Relaxed structures: amorphous SiO2/HfO2 with an oxide layer of 75% U and 25% Nd

Each slab has the added oxide between SiO2 below and HfO2 above. Learned potentials melted, quenched and relaxed it. DFT then relaxed only its middle, for up to 12 steps.

A slab (Hf24Nd2O117Si24U6), relaxed in r2SCAN:
173
Lattice="10.5 0 0 0 10.5 0 0 0 30" pbc="T T F"
O 2.17 0.05 5.125
O 4.675 0.869 5.15
O 9.89 1.242 5.084
O 7.197 1.579 5.327
O 4.207 8.718 5.486
O 5.341 3.475 5.605
Si 0.76 0.581 5.777
Si 3.661 10.243 5.755
Si 5.706 1.906 5.87
O 4.379 6.017 5.864
O 2.787 3.875 5.966
Si 8.631 1.666 6.077
Si 4.265 4.461 6.319
Si 4.683 7.5 6.477
O 0.191 9.733 6.484
O 0.354 4.46 6.635
O 1.183 1.843 6.702
O 8.65 3.185 6.666
O 6.298 7.531 6.738
Si 1.56 3.396 6.914
O 8.454 5.859 7.041
O 8.646 0.603 7.32
Si 9.352 4.511 7.27
O 3.704 10.429 7.38
O 5.608 1.663 7.487
Si 7.62 7.162 7.625
O 8.622 8.437 7.622
Si 9.533 9.768 7.626
O 3.813 7.754 7.832
O 4.452 4.374 7.943
Si 4.726 0.668 8.41
O 2.054 3.38 8.459
O 9.582 4.357 8.866
Si 3.219 4.379 9.021
O 7.063 6.732 9.109
O 10.282 9.814 9.129
O 2.647 5.868 9.241
O 5.693 10.17 9.203
Si 3.321 7.336 9.287
O 3.851 1.422 9.495
O 2.101 8.338 9.69
O 4.663 7.301 10.188
Si 0.651 8.832 10.188
O 3.759 3.832 10.432
Si 6.284 7.248 10.447
Si 9.481 4.093 10.459
O 10.1 7.692 10.618
Si 3.563 2.265 10.81
O 8.65 2.764 10.792
O 6.987 8.688 10.759
Si 5.98 9.976 10.81
O 0.51 3.885 10.954
O 8.965 5.434 11.241
O 2.082 1.961 11.285
O 6.857 0.716 11.402
Nd 9.194 0.73 11.454
O 0.875 9.789 11.49
O 4.706 9.646 11.676
O 6.413 6.448 11.838
Si 9.861 6.635 11.873
O 4.517 1.936 12.046
Si 1.256 3.077 12.123
O 0.8 6.119 12.316
O 5.882 4.143 12.709
O 0.167 2.058 12.825
O 2.108 3.985 13.127
Si 5.736 5.737 13.125
Si 1.268 9.586 13.137
U 6.178 2.165 13.159
O 9.184 7.357 13.168
O 4.232 6.327 13.383
O 1.975 8.128 13.448
O 8.232 1.384 13.543
O 2.382 0.089 13.664
Hf 2.197 5.946 13.655
O 10.241 9.928 13.681
Nd 4.165 9.213 13.778
O 5.507 0.732 14.142
O 7.32 9.082 14.103
O 9.147 3.821 14.211
O 6.58 5.935 14.524
U 9.762 1.978 14.756
U 8.848 8.599 14.901
O 6.356 3.085 15.06
O 1.189 2.305 15.496
Hf 7.79 4.612 15.54
O 1.497 5.86 15.489
O 3.676 3.651 15.814
O 9.052 0.329 15.892
O 10.393 8.219 15.894
O 9.041 6.003 16.131
O 4.712 8.974 16.078
Si 2.514 2.669 16.357
O 8.658 2.822 16.438
O 3.526 1.411 16.733
O 7.323 7.996 16.727
Hf 5.279 2.925 16.832
O 4.055 6.514 16.822
Hf 0.265 6.366 16.89
U 5.64 7.269 17.07
O 6.321 1.164 17.22
O 6.538 4.625 17.209
Hf 4.01 10.145 17.628
U 8.323 1.182 17.849
O 1.953 3.263 17.759
O 2.424 9.034 17.886
O 10.074 1.977 18.514
O 0.03 5.017 18.532
O 9.02 9.949 18.484
O 0.321 7.496 18.641
O 5.445 8.995 18.589
O 4.936 3.263 18.813
O 5.234 6.241 19.126
O 7.53 2.618 19.183
Si 1.537 8.527 19.157
O 7.981 6.144 19.283
O 4.123 0.531 19.462
U 0.925 3.414 19.533
Hf 6.557 4.673 19.452
O 0.901 9.795 19.884
O 2.446 7.523 20.065
O 2.651 4.486 20.17
Hf 9.657 6.261 20.178
O 7.455 0.051 20.326
O 2.062 2.028 20.304
Hf 5.53 9.913 20.399
Hf 3.978 2.709 20.488
Hf 9.508 9.899 20.501
Hf 3.923 6.371 20.635
O 7.617 4.155 21.047
O 9.698 1.29 21.132
O 5.032 4.531 21.108
O 10.441 4.596 21.068
O 9.885 8.012 21.13
O 5.562 1.453 21.22
Hf 7.733 2.215 21.184
O 5.06 8.077 21.171
O 3.771 2.839 22.795
O 9.022 2.832 22.791
O 3.764 6.348 22.799
O 9.016 6.342 22.792
O 3.762 9.846 22.796
O 9.013 9.843 22.79
O 1.05 2.84 22.983
O 6.299 2.841 22.983
O 1.042 6.342 22.99
O 6.291 6.343 22.993
O 1.04 9.843 22.99
O 6.29 9.841 22.991
Hf 5.178 1.093 23.278
Hf 10.428 1.092 23.275
Hf 5.182 4.59 23.28
Hf 10.433 4.588 23.274
Hf 5.175 8.094 23.284
Hf 10.427 8.093 23.276
Hf 2.515 2.84 24.378
Hf 7.767 2.837 24.374
Hf 2.513 6.342 24.381
Hf 7.766 6.34 24.377
Hf 2.511 9.844 24.38
Hf 7.763 9.841 24.376
O 9.056 1.087 24.749
O 3.81 4.591 24.748
O 9.061 4.587 24.742
O 9.057 8.092 24.747
O 1.364 1.096 24.805
O 3.806 1.093 24.753
O 6.616 1.094 24.804
O 1.369 4.59 24.803
O 6.622 4.588 24.804
O 1.364 8.093 24.803
O 3.805 8.098 24.756
O 6.617 8.091 24.806

A slab (Hf24Nd2O117Si24U6), relaxed in r2SCAN:
173
Lattice="10.5 0 0 0 10.5 0 0 0 30" pbc="T T F"
O 2.688 8.373 5.036
O 8.114 7.74 5.133
O 5.634 8.903 5.076
O 8.917 5.226 5.368
O 0.233 7.231 5.358
O 9.83 2.774 5.581
O 2.514 5.866 5.706
Si 4.132 8.754 5.738
O 7.098 3.295 5.785
Si 9.237 6.753 5.796
O 1.936 1.716 5.856
Si 1.753 7.309 5.883
Si 7.04 8.724 5.88
O 4.581 2.198 6.046
O 4.945 4.82 6.027
Si 8.638 3.799 6.082
O 7.721 10.191 6.099
O 3.812 10.216 6.346
Si 0.407 1.832 6.408
Si 5.612 3.394 6.45
O 10.269 0.332 6.452
Si 3.354 1.25 6.557
Si 3.883 5.871 6.601
O 4.424 7.41 6.626
Si 8.854 0.055 7.212
O 9.16 6.843 7.419
O 6.888 8.104 7.402
O 1.863 7.658 7.503
O 8.757 3.938 7.708
O 0.353 2.418 7.946
O 3.043 1.366 8.126
O 8.46 1.379 8.062
O 5.71 3.415 8.054
O 3.432 5.638 8.156
Si 8.254 7.881 8.273
O 9.001 9.326 8.256
Si 9.342 2.672 8.54
Si 2.546 6.866 8.781
Si 3.303 1.728 9.641
Si 5.498 3.675 9.629
O 3.466 7.944 9.611
O 7.69 7.304 9.665
O 1.492 6.228 9.83
O 3.942 3.213 9.914
O 5.941 5.202 9.923
O 9.497 2.858 10.118
O 4.416 0.664 10.171
O 1.917 1.371 10.415
O 6.462 2.75 10.56
Si 6.68 6.461 10.639
O 5.425 7.319 11.225
Si 3.931 7.957 11.176
Si 1.417 6.272 11.457
Si 9.611 2.768 11.737
Si 4.486 0.415 11.758
O 7.672 6.024 11.825
O 10.368 6.62 11.834
O 2.587 7.374 11.936
Si 1.745 1.187 12.025
O 4.196 9.345 12.008
Si 6.74 2.185 12.058
O 8.325 1.907 12.241
O 5.992 0.726 12.257
O 0.495 2.174 12.334
O 9.475 4.228 12.337
O 1.928 5 12.3
O 3.351 1.362 12.492
Si 9.121 5.778 12.51
O 1.382 10.306 12.771
O 6.067 3.144 13.172
O 8.489 8.792 13.463
O 4.408 6.05 13.575
O 8.988 6.082 14.086
U 2.828 5.554 14.228
O 0.751 7.89 14.579
Hf 1.621 9.663 14.619
O 5.051 0.514 14.848
O 3.721 3.475 14.925
O 3.565 8.858 14.871
U 5.62 9.21 14.871
O 1.382 4.74 14.995
U 9.091 8.029 14.98
O 6.449 7.61 15.107
U 5.523 2.802 15.217
O 7.33 2.173 15.326
O 10.174 10.237 15.391
O 2.237 0.618 15.898
O 7.639 9.93 15.901
O 6.016 4.537 16.12
O 3.552 6.006 16.27
U 8.888 0.931 16.5
O 10.151 2.47 16.533
O 9.279 7.112 16.579
Nd 2.138 3.141 16.972
O 5.234 9.388 16.976
O 4.383 1.959 17.069
Hf 3.675 0.171 17.222
Nd 9.327 4.766 17.296
O 1.316 8.347 17.308
O 1.042 5.113 17.56
Hf 2.271 6.618 17.743
Hf 5.354 5.532 17.782
O 7.846 1.838 17.912
O 9.804 10.183 18.2
O 6.804 7.259 18.312
Si 0.728 9.432 18.344
O 1.915 0.053 18.443
O 3.895 4.346 18.354
O 7.273 4.682 18.465
O 4.185 7.191 18.515
Hf 5.859 9.095 18.974
O 9.613 3.365 19.191
O 4.196 10.232 19.223
O 1.987 2.907 19.345
O 9.391 6.344 19.326
O 7.474 10.002 19.415
Hf 7.59 2.93 19.731
O 1.994 6.658 19.718
O 5.7 2.606 19.887
O 0.57 8.887 19.898
O 5.567 5.505 20.004
U 7.42 6.465 20.104
Hf 3.878 3.258 20.222
Hf 9.247 10.167 20.422
Hf 2.433 10.334 20.474
Hf 0.378 2.943 20.592
Hf 3.958 6.767 20.558
O 5.824 7.932 20.616
O 0.557 0.852 20.657
Hf 0.254 6.7 20.759
O 8.481 1.519 20.979
O 7.978 4.746 21.045
O 3.209 1.505 21.122
O 0.531 4.867 21.124
O 3.321 4.926 21.142
O 8.715 8.23 21.067
O 3.055 8.513 21.136
O 4.503 3.159 22.712
O 9.754 3.151 22.715
O 4.509 6.651 22.712
O 9.758 6.654 22.712
O 4.508 10.149 22.715
O 9.757 10.151 22.714
O 1.978 3.152 22.91
O 7.228 3.153 22.909
O 1.984 6.654 22.904
O 7.233 6.654 22.912
O 1.981 10.153 22.91
O 7.231 10.152 22.906
Hf 3.094 1.403 23.199
Hf 8.345 1.403 23.198
Hf 3.097 4.903 23.196
Hf 8.345 4.903 23.198
Hf 3.1 8.404 23.198
Hf 8.35 8.403 23.199
Hf 0.508 3.151 24.298
Hf 5.758 3.153 24.296
Hf 0.515 6.652 24.294
Hf 5.762 6.652 24.298
Hf 0.512 10.15 24.298
Hf 5.765 10.151 24.296
O 1.658 1.401 24.725
O 4.468 1.408 24.667
O 6.908 1.401 24.721
O 9.717 1.403 24.671
O 1.659 4.903 24.72
O 4.465 4.906 24.673
O 6.907 4.901 24.723
O 9.718 4.906 24.669
O 1.665 8.401 24.721
O 4.473 8.402 24.672
O 6.914 8.404 24.724
O 9.724 8.404 24.672

A slab (Hf24Nd2O117Si24U6), relaxed in r2SCAN:
173
Lattice="10.5 0 0 0 10.5 0 0 0 30" pbc="T T F"
O 8.064 9.692 5.116
O 6.904 7.275 5.357
O 8.141 2.042 5.557
O 1.685 6.778 5.627
O 9.667 7.594 5.631
O 1.143 9.414 5.621
O 4.306 6.373 5.753
Si 8.178 8.204 5.821
O 1.596 1.596 5.934
O 2.412 4.269 5.995
Si 8.206 0.493 6.11
Si 0.683 7.931 6.155
O 10.346 3.455 6.309
Si 2.838 5.842 6.28
Si 5.647 7.048 6.409
Si 0.858 0.258 6.502
O 9.749 0.4 6.625
Si 1.409 3.101 6.568
Si 8.802 3.103 6.634
O 8.108 4.556 6.808
O 5.395 8.51 7.138
O 6.993 0.261 7.205
O 7.948 8.412 7.441
O 6.148 6.028 7.557
O 0.767 7.976 7.785
O 2.857 6.079 7.874
Si 6.639 9.309 7.874
O 8.52 2.298 8.03
O 1.36 10.481 8.025
Si 7.375 5.182 8.126
O 1.627 2.932 8.155
Si 0.899 9.18 8.876
O 6.852 3.969 9.06
O 8.297 6.086 9.058
Si 7.822 2.633 9.449
Si 3.348 5.654 9.37
O 6.475 9.46 9.45
O 3.406 3.963 9.605
Si 2.072 3.014 9.682
O 10.112 9.658 9.749
O 2.077 8.837 9.947
O 6.783 1.533 10.027
O 4.746 6.003 9.989
O 2.291 1.529 10.168
O 2.04 6.076 10.246
O 4.513 0.444 10.339
Si 6.066 0.136 10.475
O 8.83 2.968 10.62
Si 8.6 6.389 10.605
O 1.104 3.735 10.825
O 10.019 5.738 10.864
O 8.697 7.954 10.86
Si 1.008 5.351 11.214
Si 9.704 9.155 11.245
Si 3.345 1.03 11.292
Nd 5.328 4.122 11.261
Si 2.103 8.874 11.579
O 7.468 5.837 11.651
O 0.331 1.083 11.85
O 0.543 8.688 12.03
O 6.322 10.146 11.985
O 3.808 2.34 12.121
O 2.724 10.282 12.116
O 2.954 7.679 12.198
O 8.819 10.121 12.216
O 5.468 7.24 12.428
U 9.962 2.501 12.489
O 3.948 5.117 12.746
O 1.213 5.696 12.787
Si 4.024 6.722 12.922
O 6.625 2.935 13.01
Si 6.893 6.702 12.971
Si 7.468 9.633 13.014
O 9.457 4.165 13.196
O 7.71 8.059 13.28
O 1.264 3.096 13.712
O 8.811 1.774 14.138
O 6.767 5.766 14.228
O 4.502 1.371 14.456
U 3.433 2.882 14.505
O 3.954 7.105 14.519
O 7.064 10.241 14.46
U 0.577 5.018 14.637
U 6.875 2.275 14.768
O 9.583 6.291 15.026
O 5.24 3.6 15.303
O 2.706 4.478 15.253
O 10.446 9.317 15.573
O 2.107 1.587 15.834
O 2.57 9.337 15.819
O 1.352 6.812 15.958
O 7.926 3.659 16.238
O 0.157 4.001 16.2
O 6.822 1.303 16.447
Nd 6.917 5.72 16.441
U 3.306 7.629 16.36
O 8.004 8.122 16.479
Hf 6.881 9.722 16.48
U 0.97 0.148 16.602
Hf 9.988 7.543 16.636
O 5.144 8.876 16.84
O 9.802 1.34 16.949
O 4.453 6.116 17.154
Hf 9.287 3.087 17.552
O 9.026 5.862 17.61
O 10.276 9.201 18.036
O 3.027 8.267 18.306
O 1.66 0.556 18.458
O 6.688 10.156 18.522
O 6.136 4.297 18.638
O 0.836 6.991 18.608
O 6.298 7.172 18.791
O 0.214 3.891 18.958
Hf 4.98 8.935 19.039
Hf 4.803 5.681 19.14
O 8.226 2.455 19.256
Hf 9.993 5.733 19.327
O 2.906 5.286 19.578
Si 10.064 9.136 19.644
O 9.173 7.775 19.938
O 3.176 2.485 20.004
O 4.037 10.277 20.037
Hf 2.172 7.217 20.138
O 4.169 7.418 20.231
O 9.19 10.373 20.159
Hf 7.328 0.45 20.26
Hf 2.359 0.736 20.312
Hf 7.089 3.733 20.289
Hf 1.733 3.729 20.386
O 8.392 5.346 20.46
Hf 7.33 7.155 20.493
O 0.953 9.037 20.578
O 6.42 9.064 20.811
O 6.203 2.027 20.92
O 5.942 5.543 20.923
O 0.849 5.682 20.94
O 0.814 2.026 20.962
O 2.066 0.318 22.538
O 7.315 0.324 22.546
O 2.066 3.825 22.539
O 7.322 3.821 22.547
O 2.07 7.32 22.539
O 7.321 7.315 22.544
O 4.79 0.323 22.741
O 10.036 0.321 22.731
O 4.791 3.821 22.733
O 10.042 3.825 22.744
O 4.794 7.321 22.741
O 10.043 7.324 22.736
Hf 0.652 2.071 23.019
Hf 5.906 2.073 23.03
Hf 0.657 5.575 23.024
Hf 5.908 5.57 23.027
Hf 0.656 9.075 23.021
Hf 5.904 9.072 23.027
Hf 3.315 0.321 24.126
Hf 8.569 0.32 24.128
Hf 3.318 3.82 24.123
Hf 8.57 3.822 24.134
Hf 3.318 7.32 24.127
Hf 8.571 7.321 24.129
O 2.019 2.071 24.492
O 7.272 2.075 24.506
O 9.714 2.067 24.547
O 2.021 5.576 24.502
O 4.463 5.567 24.546
O 7.273 5.571 24.505
O 2.023 9.073 24.496
O 7.275 9.071 24.497
O 9.717 9.074 24.549
O 4.46 2.075 24.551
O 9.716 5.576 24.552
O 4.464 9.07 24.552

A slab (Hf24Nd2O117Si24U6), relaxed in r2SCAN:
173
Lattice="10.5 0 0 0 10.5 0 0 0 31" pbc="T T F"
O 3.106 8.949 5.497
O 0.48 10.253 5.526
O 5.95 8.423 5.648
O 4.925 0.256 5.977
O 8.492 9.428 6.085
O 8.967 1.576 6.226
Si 4.584 9.181 6.175
Si 1.683 9.349 6.22
O 7.892 6.78 6.323
Si 9.61 0.079 6.404
Si 7.364 8.308 6.492
O 0.907 7.991 6.613
O 6.48 2.259 6.74
O 8.209 4.13 6.916
O 10.202 5.732 7.035
Si 8.014 2.541 7.148
Si 5.309 1.259 7.181
Si 8.597 5.654 7.267
O 3.987 2.076 7.55
O 2.145 10.183 7.532
Si 0.682 6.831 7.691
O 4.511 8.769 7.769
O 10.131 0.107 7.962
O 2.105 6.207 8.063
O 7.072 8.589 8.075
O 5.833 0.377 8.444
Si 1.116 0.447 8.525
O 1.533 2.036 8.51
O 8.243 2.182 8.72
Si 3.064 2.583 8.748
Si 5.747 9.278 8.714
O 3.358 4.165 8.816
O 8.265 6.064 8.817
O 0.012 7.313 9.096
Si 2.675 5.5 9.383
O 4.075 6.412 9.503
Si 9.351 6.562 9.935
Si 7.377 2.463 10.082
O 5.788 2.688 10.083
O 1.212 10.442 10.055
O 5.493 8.644 10.193
O 3.379 2.042 10.257
O 2.945 8.559 10.413
Si 4.248 7.621 10.537
O 9.983 5.21 10.626
O 7.902 3.791 10.844
O 2.184 5.397 10.923
O 7.665 1.175 11.009
O 8.89 7.681 11.01
Si 4.576 2.64 11.171
Si 1.905 9.501 11.173
Si 9.329 4.048 11.552
O 9.916 2.458 11.747
O 4.303 4.107 11.794
O 0.802 8.535 11.861
O 4.231 6.829 11.98
Si 8.856 1.197 12.091
Si 3.378 5.419 12.098
Si 9.691 8.598 12.112
O 9.447 10.223 12.059
O 2.701 10.336 12.313
O 4.783 1.577 12.406
O 9.295 4.531 13.073
Si 3.661 0.705 13.276
O 8.27 1.663 13.549
O 2.707 5.324 13.546
O 9.311 8.112 13.567
O 2.775 1.754 14.12
O 4.583 10.337 14.317
Hf 9.611 3.119 14.41
Nd 6.421 1.196 15.022
O 0.16 1.302 15.07
O 0.859 3.797 15.104
O 1.98 9.133 15.348
Nd 10.158 8.816 15.417
O 5.879 3.314 15.47
Hf 2.363 5.36 15.462
O 8.376 3.715 15.741
O 3.561 6.916 15.807
O 8.41 10.454 15.816
U 1.81 2.029 15.995
O 0.806 6.565 16.051
Si 6.896 4.295 16.223
U 3.685 8.945 16.158
O 6.657 5.889 16.288
O 2.957 3.628 16.38
O 3.135 0.667 16.668
O 5.531 8.701 16.683
O 8.988 7.228 16.877
O 7.057 1.419 17.373
Si 10.355 6.47 17.38
U 8.779 0.76 17.634
O 0.187 2.24 17.64
Hf 7.049 7.333 17.675
O 10.396 10.055 17.681
O 7.011 3.996 17.861
O 10.324 4.978 17.908
O 3.183 8.738 18.219
O 7.733 9.202 18.241
O 3.622 5.054 18.311
O 0.474 7.499 18.516
Hf 0.229 3.56 19.258
O 7.692 6.365 19.302
O 2.113 2.54 19.447
O 8.806 2.483 19.375
O 5.67 8.002 19.58
O 5.508 2.705 19.684
U 0.363 9.225 19.686
O 9.014 0.121 19.832
U 3.663 3.956 19.753
U 7.273 4.008 19.821
O 2.048 10.461 19.806
O 5.581 0.004 19.93
O 1.721 4.97 20.038
O 5.475 5.183 19.965
Hf 3.947 9.263 19.956
O 9.193 4.679 20.318
Hf 7.286 9.237 20.253
O 9.269 8.236 20.504
O 1.357 8.233 21
O 0.252 2.586 21.207
O 3.758 7.738 21.236
Hf 1.968 1.388 21.289
Hf 8.83 6.436 21.339
Hf 5.512 6.678 21.316
Hf 5.491 1.433 21.351
Hf 9.05 1.482 21.365
O 3.692 2.631 21.435
Hf 2.038 6.392 21.43
O 7.278 2.616 21.5
O 7.144 7.827 21.7
O 0.236 0.115 21.775
O 3.744 0.103 21.767
O 7.283 0.126 21.826
O 3.739 5.303 21.825
O 7.176 5.29 21.842
O 0.186 5.811 21.955
O 1.971 1.285 23.482
O 5.472 1.284 23.486
O 8.972 1.286 23.485
O 1.973 6.537 23.491
O 5.472 6.532 23.488
O 8.976 6.537 23.488
O 1.976 4.009 23.68
O 5.474 4.006 23.682
O 8.975 4.009 23.685
O 1.975 9.257 23.683
O 5.476 9.256 23.68
O 8.974 9.257 23.682
Hf 0.225 5.124 23.973
Hf 3.725 5.123 23.971
Hf 7.225 5.121 23.97
Hf 0.224 10.372 23.966
Hf 3.726 10.37 23.965
Hf 7.226 10.372 23.969
Hf 1.975 2.534 25.068
Hf 5.474 2.534 25.071
Hf 8.975 2.534 25.071
Hf 1.974 7.786 25.076
Hf 5.474 7.785 25.072
Hf 8.974 7.785 25.073
O 0.224 1.239 25.438
O 3.724 1.238 25.436
O 7.225 1.238 25.443
O 0.224 6.49 25.447
O 3.726 6.489 25.444
O 7.225 6.489 25.442
O 0.227 3.679 25.495
O 3.724 3.68 25.496
O 7.223 3.679 25.497
O 0.224 8.933 25.495
O 3.726 8.931 25.496
O 7.223 8.93 25.496

A slab (Hf24Nd2O117Si24U6), relaxed in r2SCAN:
173
Lattice="10.5 0 0 0 10.5 0 0 0 30" pbc="T T F"
O 5.563 3.87 5.104
O 8.309 4.967 5.118
O 2.836 3.386 5.338
O 0.028 6.51 5.378
O 0.514 9.245 5.493
O 0.252 3.848 5.601
O 1.137 1.319 5.796
Si 7.028 4.199 5.806
Si 9.777 5.136 5.84
O 6.629 0.207 5.998
O 9.182 0.542 6.017
O 7.637 2.713 6.014
Si 4.324 3.213 5.98
O 4.456 1.588 6.109
Si 1.472 2.885 6.074
Si 0.607 7.782 6.208
O 4.326 9.26 6.157
Si 0.201 0.11 6.329
Si 7.81 1.194 6.514
O 2.194 7.564 6.526
Si 5.103 0.162 6.55
O 6.644 5.121 7.101
Si 3.623 8.075 7.096
O 4.559 6.758 7.31
O 4.365 4.037 7.403
O 9.522 5.233 7.427
O 10.154 7.907 7.531
O 1.792 2.909 7.666
Si 5.218 5.362 7.869
O 0.399 10.289 7.95
O 7.838 1.337 8.116
O 5.194 0.178 8.158
O 3.38 8.829 8.522
O 1.969 5.601 8.764
Si 10.381 8.952 8.763
Si 1.823 3.951 8.917
Si 9.418 4.677 8.942
O 8.102 3.755 9.132
Si 4.204 9.988 9.3
O 0.258 3.846 9.433
O 5.485 5.54 9.414
Si 7.555 2.267 9.471
O 1.098 8.147 9.596
O 3.15 3.457 9.729
O 9.141 9.195 9.733
O 9.285 6.001 9.87
O 3.097 0.46 9.993
O 5.897 2.507 9.978
Si 1.889 6.751 9.96
O 3.42 6.802 10.536
O 5.086 9.299 10.461
O 8.637 1.667 10.553
Si 4.455 3.081 10.674
Si 4.773 5.953 10.799
O 1.072 6.139 11.21
O 0.93 1.486 11.341
Si 9.958 6.228 11.334
Si 8.898 9.044 11.347
Si 2.51 0.946 11.461
O 4.677 4.489 11.516
O 5.76 6.918 11.645
O 7.332 9.043 11.65
Si 9.795 1.34 11.689
Si 5.803 8.581 11.71
O 3.626 2.176 11.798
O 9.532 7.676 11.892
O 9.631 10.274 12.063
O 9.494 5.079 12.315
O 6.342 1.855 12.641
O 2.715 10.342 12.607
O 9.3 2.197 12.995
O 5.149 8.838 13.147
O 1.06 3.775 13.662
U 9.722 4.035 14.101
O 7.842 4.378 14.087
O 3.253 5.368 14.078
U 6.987 2.062 14.305
U 3.24 3.523 14.26
O 5.354 3.8 14.324
O 7.547 0.136 14.416
O 2.73 1.785 14.455
U 3.755 9.811 14.497
Nd 5.936 6.275 14.777
O 2.77 8.23 14.76
O 5.011 0.755 14.852
O 10.099 5.513 15.447
O 7.964 7.598 15.416
O 8.367 2.51 15.731
O 5.626 8.69 15.823
Nd 1.894 6.345 16.121
O 1.95 3.875 16.227
U 7.401 9.423 16.243
O 4.37 2.993 16.396
O 3.236 10.388 16.443
O 4.245 5.921 16.491
O 6.911 5.332 16.606
O 9.046 10.316 16.593
O 6.729 0.955 16.921
Hf 9.018 6.54 16.989
O 0.269 7.298 17.222
U 4.468 1.288 17.362
O 0.012 2.495 17.455
Hf 5.334 4.647 17.462
Si 1.471 3.169 17.633
Hf 8.729 1.661 17.676
O 8.083 8.121 18.046
O 2.405 1.953 18.294
O 5.457 2.788 18.541
O 8.929 5.322 18.522
O 4.915 10.369 18.538
O 1.641 4.402 18.682
O 8.605 0.113 19.144
O 1.587 9.762 19.251
O 8.451 2.763 19.425
O 5.187 5.202 19.362
O 0.566 6.719 20.043
O 5.333 8.292 19.983
Hf 8.459 8.46 20.032
Hf 1.901 0.889 20.228
Hf 8.598 4.855 20.347
O 3.886 1.466 20.47
Hf 5.174 3.081 20.52
Hf 1.685 5.155 20.524
O 7.599 6.728 20.549
Hf 1.61 8.293 20.549
Hf 5.188 10.257 20.591
O 0.106 1.469 20.707
O 3.111 6.767 20.699
Hf 8.57 1.205 20.761
O 6.456 1.476 20.786
Hf 5.172 6.59 20.755
O 3.427 4.062 21.142
O 10.398 4.313 21.128
O 10.207 8.998 21.093
O 7.172 9.552 21.115
O 6.834 4.144 21.169
O 3.278 9.552 21.174
O 1.641 0.241 22.744
O 5.146 0.239 22.743
O 8.645 0.243 22.744
O 1.65 5.492 22.757
O 5.149 5.491 22.757
O 8.652 5.496 22.763
O 1.645 2.965 22.948
O 5.149 2.964 22.946
O 1.65 8.212 22.941
O 5.148 8.21 22.942
O 8.649 8.214 22.949
O 8.648 2.968 22.952
Hf 3.398 4.08 23.237
Hf 6.898 4.082 23.242
Hf 10.399 4.083 23.245
Hf 3.399 9.328 23.223
Hf 6.897 9.328 23.227
Hf 10.4 9.33 23.225
Hf 1.645 1.49 24.332
Hf 5.146 1.49 24.33
Hf 8.645 1.49 24.333
Hf 1.651 6.745 24.339
Hf 5.149 6.744 24.34
Hf 8.651 6.747 24.346
O 3.396 0.197 24.695
O 6.895 0.195 24.7
O 10.393 0.195 24.701
O 3.401 5.448 24.712
O 6.899 5.449 24.717
O 10.406 5.449 24.72
O 3.396 2.638 24.761
O 6.895 2.637 24.765
O 10.396 2.636 24.766
O 3.4 7.893 24.76
O 6.897 7.892 24.761
O 10.403 7.893 24.759
